Relaxed structures from a DFT study of the intrinsic stacking fault on (111) in ZnSe (F-43m)

They can include metastable forms and reference structures, such as a clean host or a free molecule. Learned potentials proposed many of the starting structures, and made any amorphous part.

The alloy (72 Se and 72 Zn atoms), relaxed in r2SCAN:
144
Lattice="12.0208 -6.9402 0 0 13.8804 0 -2.0035 1.1567 19.6509" pbc="T T T"
Zn 8.014 -4.627 0.423
Zn 2.004 -1.157 0.423
Zn 6.011 -1.157 0.423
Zn 10.017 -1.157 0.423
Zn 0 2.313 0.423
Zn 4.007 2.313 0.423
Zn 8.014 2.313 0.423
Zn 2.004 5.783 0.423
Zn 6.011 5.783 0.423
Zn 10.017 5.783 0.423
Zn 0 9.254 0.423
Zn 4.007 9.254 0.423
Se 8.014 -4.627 2.882
Se 2.003 -1.157 2.882
Se 6.01 -1.157 2.882
Se 10.017 -1.157 2.882
Se 0 2.313 2.882
Se 4.007 2.314 2.882
Se 8.014 2.313 2.882
Se 2.003 5.784 2.882
Se 6.01 5.784 2.882
Se 10.017 5.784 2.882
Se 0 9.254 2.882
Se 4.007 9.254 2.882
Zn 6.01 -3.47 3.701
Zn 10.017 -3.47 3.701
Zn 0 0 3.701
Zn 4.007 0 3.701
Zn 8.014 0 3.701
Zn 2.003 3.47 3.701
Zn 6.01 3.47 3.701
Zn 10.017 3.47 3.701
Zn 0 6.94 3.701
Zn 4.007 6.94 3.701
Zn 8.014 6.94 3.701
Zn 2.003 10.41 3.701
Se 6.01 -3.47 6.154
Se 10.017 -3.47 6.154
Se 0 0 6.154
Se 4.006 0 6.154
Se 8.013 0 6.154
Se 2.003 3.47 6.154
Se 6.01 3.47 6.154
Se 10.017 3.47 6.154
Se 0 6.94 6.154
Se 4.006 6.94 6.154
Se 8.013 6.94 6.154
Se 2.003 10.411 6.154
Zn 10.017 -5.783 6.972
Zn 4.007 -2.313 6.972
Zn 8.013 -2.313 6.972
Zn 2.003 1.157 6.972
Zn 6.01 1.157 6.972
Zn 10.017 1.157 6.972
Zn 0 4.627 6.972
Zn 4.007 4.627 6.972
Zn 8.013 4.627 6.972
Zn 2.003 8.097 6.972
Zn 6.01 8.097 6.972
Zn 0 11.567 6.972
Se 10.018 -5.784 9.425
Se 4.008 -2.314 9.425
Se 8.015 -2.314 9.425
Se 2.004 1.156 9.425
Se 6.011 1.156 9.425
Se 10.018 1.156 9.425
Se 0.001 4.626 9.425
Se 4.008 4.626 9.425
Se 8.015 4.626 9.425
Se 2.004 8.096 9.425
Se 6.011 8.096 9.425
Se 0.001 11.566 9.425
Zn 8.015 -4.627 10.243
Zn 2.004 -1.157 10.243
Zn 6.011 -1.157 10.243
Zn 10.018 -1.157 10.243
Zn 0.001 2.313 10.243
Zn 4.008 2.313 10.243
Zn 8.015 2.313 10.243
Zn 2.004 5.783 10.243
Zn 6.011 5.783 10.243
Zn 10.018 5.783 10.243
Zn 0.001 9.253 10.243
Zn 4.008 9.253 10.243
Se 8.013 -4.626 12.697
Se 2.003 -1.156 12.697
Se 6.009 -1.156 12.697
Se 10.016 -1.156 12.697
Se -0.001 2.314 12.697
Se 4.006 2.314 12.697
Se 8.013 2.314 12.697
Se 2.003 5.784 12.697
Se 6.009 5.784 12.697
Se 10.016 5.784 12.697
Se -0.001 9.254 12.697
Se 4.006 9.254 12.697
Zn 6.01 -3.47 13.514
Zn 10.016 -3.47 13.514
Zn -0.001 0 13.514
Zn 4.006 0 13.514
Zn 8.013 0 13.514
Zn 2.003 3.471 13.514
Zn 6.01 3.471 13.514
Zn 10.016 3.471 13.514
Zn -0.001 6.941 13.514
Zn 4.006 6.941 13.514
Zn 8.013 6.941 13.514
Zn 2.003 10.411 13.514
Se 6.011 -3.47 15.968
Se 10.018 -3.47 15.968
Se 0 0 15.968
Se 4.007 0 15.968
Se 8.014 0 15.968
Se 2.004 3.47 15.968
Se 6.011 3.47 15.968
Se 10.018 3.47 15.968
Se 0 6.94 15.968
Se 4.007 6.94 15.968
Se 8.014 6.94 15.968
Se 2.004 10.41 15.968
Zn 10.018 -5.784 16.79
Zn 4.007 -2.314 16.79
Zn 8.014 -2.314 16.79
Zn 2.004 1.156 16.79
Zn 6.011 1.156 16.79
Zn 10.018 1.156 16.79
Zn 0 4.627 16.79
Zn 4.007 4.627 16.79
Zn 8.014 4.627 16.79
Zn 2.004 8.097 16.79
Zn 6.011 8.097 16.79
Zn 0 11.567 16.79
Se 10.017 -5.784 19.249
Se 4.007 -2.313 19.249
Se 8.014 -2.313 19.249
Se 2.004 1.157 19.249
Se 6.011 1.157 19.249
Se 10.017 1.157 19.249
Se 0 4.627 19.249
Se 4.007 4.627 19.249
Se 8.014 4.627 19.249
Se 2.004 8.097 19.249
Se 6.011 8.097 19.249
Se 0 11.567 19.249
